Relaxed structures: Fm-3m Pd(100) on Pm-3m PrHg(100)

2 cells of Pd(100) on 1 of PrHg(100), with [010] along [010]; the film is strained by −1.8% and −1.8% in the plane and +2.8% along its normal. The learned potential PET-MAD placed the film on the substrate, for up to three pairs of terminations. DFT then relaxed up to 6 Å on each side of the interface, with the rest of the substrate held and the rest of the film rigid, and the same atoms of each slab alone.

The interface (4 Hg, 12 Pd and 4 Pr atoms), relaxed in r2SCAN+rVV10:
20
Lattice="3.8251 0 0 0 3.8251 0 0 0 40.32" pbc="T T F"
Hg 1.92 1.903 7.234
Pr 0.006 3.817 9.047
Hg 1.922 1.915 11.023
Pr 0 0 13.03
Hg 1.913 1.913 14.942
Pr 3.822 0.007 16.904
Hg 1.909 1.924 18.734
Pr 3.819 0.022 20.832
Pd 1.905 0.026 22.986
Pd 3.818 1.938 22.986
Pd 1.905 1.94 25.014
Pd 3.817 0.027 25.059
Pd 1.905 0.028 27.056
Pd 3.817 1.941 27.056
Pd 3.817 0.028 29.058
Pd 1.904 1.941 29.058
Pd 1.9 0.022 31.049
Pd 3.812 1.935 31.049
Pd 3.811 0.023 33.03
Pd 1.899 1.935 33.03

The strained slab of Fm-3m Pd(100) alone (12 Pd atoms), relaxed in r2SCAN+rVV10:
12
Lattice="3.8251 0 0 0 3.8251 0 0 0 23.04" pbc="T T F"
Pd 1.901 0.038 6.517
Pd 3.814 1.95 6.517
Pd 3.814 0.039 8.51
Pd 1.901 1.951 8.51
Pd 1.902 0.039 10.516
Pd 3.815 1.952 10.516
Pd 3.815 0.039 12.511
Pd 1.903 1.951 12.511
Pd 1.898 0.033 14.502
Pd 3.811 1.946 14.502
Pd 3.81 0.033 16.483
Pd 1.897 1.946 16.483

The interface (4 Hg, 12 Pd and 4 Pr atoms), relaxed in r2SCAN+rVV10:
20
Lattice="3.8251 0 0 0 3.8251 0 0 0 38.4" pbc="T T F"
Pr 0.007 3.817 6.601
Hg 1.919 1.908 8.375
Pr 0.001 3.823 10.495
Hg 1.913 1.913 12.432
Pr 0 0 14.345
Hg 1.911 1.913 16.229
Pr 3.816 0.002 18.298
Hg 1.903 1.914 19.789
Pd 1.901 0.002 21.712
Pd 3.814 1.915 21.712
Pd 3.813 0.003 23.733
Pd 1.901 1.915 23.747
Pd 1.9 0.003 25.754
Pd 3.812 1.915 25.753
Pd 3.812 0.002 27.759
Pd 1.899 1.915 27.759
Pd 3.807 1.909 29.75
Pd 1.895 3.821 29.75
Pd 1.894 1.909 31.731
Pd 3.806 3.822 31.731

The slab of Pm-3m PrHg(100) alone (4 Hg and 4 Pr atoms), relaxed in r2SCAN+rVV10:
8
Lattice="3.8251 0 0 0 3.8251 0 0 0 26.88" pbc="T T F"
Pr 0.007 3.817 6.657
Hg 1.919 1.908 8.431
Pr 0.001 3.823 10.55
Hg 1.913 1.913 12.488
Pr 0 0 14.401
Hg 1.912 1.913 16.372
Pr 3.817 3.822 18.334
Hg 1.904 1.909 20.135
